Relaxed structures from a DFT study of these cases:
- Mo (Im-3m)
- pseudomorphic Mo on bare TiC(100)

They can include metastable forms and reference structures, such as a clean host or a free molecule. Learned potentials proposed many of the starting structures, and made any amorphous part.

Whole layers (C4MoTi4), relaxed in r2SCAN+rVV10 with the first 4 atoms held:
9
Lattice="2.5421 -1.6947 0 1.6947 2.5421 0 0 0 28.5" pbc="T T F"
Ti 0 0 2
C 2.118 0.424 2
C 0 0 4.16
Ti 2.118 0.424 4.16
Ti 0 0 6.298
C 2.118 0.424 6.317
Ti 2.118 0.424 8.382
C 0 0 8.52
Mo 0 0 10.481

Whole layers (C4MoTi4, net moment 0.5 μB), relaxed in r2SCAN+rVV10 with the first 4 atoms held:
9
Lattice="2.5421 -1.6947 0 1.6947 2.5421 0 0 0 28.5" pbc="T T F"
Ti 0 0 2
C 2.118 0.424 2
C 0 0 4.16
Ti 2.118 0.424 4.16
Ti 0 0 6.247
C 2.118 0.424 6.364
Ti 2.118 0.424 8.464
Mo 2.118 0.424 11.096
C 0 0 11.193

Whole layers (C4MoTi4), relaxed in r2SCAN+rVV10 with the first 4 atoms held:
9
Lattice="2.5421 -1.6947 0 1.6947 2.5421 0 0 0 28.5" pbc="T T F"
Ti 0 0 2
C 2.118 0.424 2
C 0 0 4.16
Ti 2.118 0.424 4.16
Ti 0 0 6.269
C 2.119 0.424 6.316
Ti 2.119 0.424 8.415
C 0 0 8.854
Mo 1.271 -0.847 10.436

Whole layers (C4MoTi4), relaxed in PBEsol with the first 4 atoms held:
9
Lattice="2.5421 -1.6947 0 1.6947 2.5421 0 0 0 28.5" pbc="T T F"
Ti 0 0 2
C 2.118 0.424 2
C 0 0 4.16
Ti 2.118 0.424 4.16
Ti 0 0 6.279
C 2.118 0.424 6.293
Ti 2.118 0.424 8.346
C 0 0 8.476
Mo 0 0 10.422

Whole layers (C4MoTi4), relaxed in rev-vdW-DF2 with the first 4 atoms held:
9
Lattice="2.5421 -1.6947 0 1.6947 2.5421 0 0 0 28.5" pbc="T T F"
Ti 0 0 2
C 2.118 0.424 2
C 0 0 4.16
Ti 2.118 0.424 4.16
Ti 0 0 6.298
C 2.118 0.424 6.312
Ti 2.118 0.424 8.381
C 0 0 8.514
Mo 0 0 10.48

Whole layers (C4MoTi4), relaxed in RPBE with the first 4 atoms held:
9
Lattice="2.5421 -1.6947 0 1.6947 2.5421 0 0 0 28.5" pbc="T T F"
Ti 0 0 2
C 2.118 0.424 2
C 0 0 4.16
Ti 2.118 0.424 4.16
Ti 0 0 6.327
C 2.118 0.424 6.345
Ti 2.118 0.424 8.437
C 0 0 8.583
Mo 0 0 10.56

Whole layers (C4Mo2Ti4), relaxed in r2SCAN+rVV10 with the first 4 atoms held:
10
Lattice="2.5421 -1.6947 0 1.6947 2.5421 0 0 0 28.5" pbc="T T F"
Ti 0 0 2
C 2.118 0.424 2
C 0 0 4.16
Ti 2.118 0.424 4.16
Ti 2.542 -1.695 6.303
C 2.118 0.424 6.318
Ti 2.118 0.424 8.408
C 2.542 -1.694 8.484
Mo 0 0 10.564
Mo 2.12 0.423 11.852

Whole layers (C4Mo2Ti4), relaxed in PBEsol with the first 4 atoms held:
10
Lattice="2.5421 -1.6947 0 1.6947 2.5421 0 0 0 28.5" pbc="T T F"
Ti 0 0 2
C 2.118 0.424 2
C 0 0 4.16
Ti 2.118 0.424 4.16
Ti 0 0 6.284
C 2.118 0.424 6.294
C 0 0 8.443
Ti 2.118 0.424 8.373
Mo 0 0 10.505
Mo 2.118 0.424 11.79

Whole layers (C4Mo2Ti4), relaxed in rev-vdW-DF2 with the first 4 atoms held:
10
Lattice="2.5421 -1.6947 0 1.6947 2.5421 0 0 0 28.5" pbc="T T F"
Ti 0 0 2
C 2.118 0.424 2
C 0 0 4.16
Ti 2.118 0.424 4.16
Ti 0 0 6.303
C 2.118 0.424 6.313
Ti 2.118 0.424 8.407
C 0 0 8.48
Mo 0 0 10.56
Mo 2.118 0.424 11.876

Whole layers (C4Mo2Ti4), relaxed in RPBE with the first 4 atoms held:
10
Lattice="2.5421 -1.6947 0 1.6947 2.5421 0 0 0 28.5" pbc="T T F"
Ti 0 0 2
C 2.118 0.424 2
C 0 0 4.16
Ti 2.118 0.424 4.16
Ti 0 0 6.333
C 2.118 0.424 6.345
Ti 2.118 0.424 8.461
C 0 0 8.551
Mo 0 0 10.653
Mo 2.118 0.424 11.998

Whole layers (C4Mo3Ti4, net moment 0.9 μB), relaxed in r2SCAN+rVV10 with the first 4 atoms held:
11
Lattice="2.5421 -1.6947 0 1.6947 2.5421 0 0 0 28.5" pbc="T T F"
Ti 0 0 2
C 2.118 0.424 2
C 0 0 4.16
Ti 2.118 0.424 4.16
Ti 0 0 6.304
C 2.118 0.424 6.312
Ti 2.118 0.424 8.406
C 0 0 8.487
Mo 0 0 10.55
Mo 2.118 0.424 12.094
Mo 0 0 13.592

Whole layers (C4Mo3Ti4), relaxed in PBEsol with the first 4 atoms held:
11
Lattice="2.5421 -1.6947 0 1.6947 2.5421 0 0 0 28.5" pbc="T T F"
Ti 0 0 2
C 2.118 0.424 2
C 0 0 4.16
Ti 2.118 0.424 4.16
Ti 0 0 6.283
C 2.118 0.424 6.29
C 0 0 8.449
Ti 2.118 0.424 8.372
Mo 0 0 10.497
Mo 2.118 0.424 12.04
Mo 0 0 13.511

Whole layers (C4Mo3Ti4), relaxed in rev-vdW-DF2 with the first 4 atoms held:
11
Lattice="2.5421 -1.6947 0 1.6947 2.5421 0 0 0 28.5" pbc="T T F"
Ti 0 0 2
C 2.118 0.424 2
C 0 0 4.16
Ti 2.118 0.424 4.16
Ti 0 0 6.303
C 2.118 0.424 6.309
Ti 2.118 0.424 8.405
C 0 0 8.487
Mo 0 0 10.554
Mo 2.118 0.424 12.118
Mo 0 0 13.614

Whole layers (C4Mo3Ti4), relaxed in RPBE with the first 4 atoms held:
11
Lattice="2.5421 -1.6947 0 1.6947 2.5421 0 0 0 28.5" pbc="T T F"
Ti 0 0 2
C 2.118 0.424 2
C 0 0 4.16
Ti 2.118 0.424 4.16
Ti 0 0 6.333
C 2.118 0.424 6.341
Ti 2.118 0.424 8.458
C 0 0 8.559
Mo 0 0 10.644
Mo 2.118 0.424 12.244
Mo 0 0 13.761
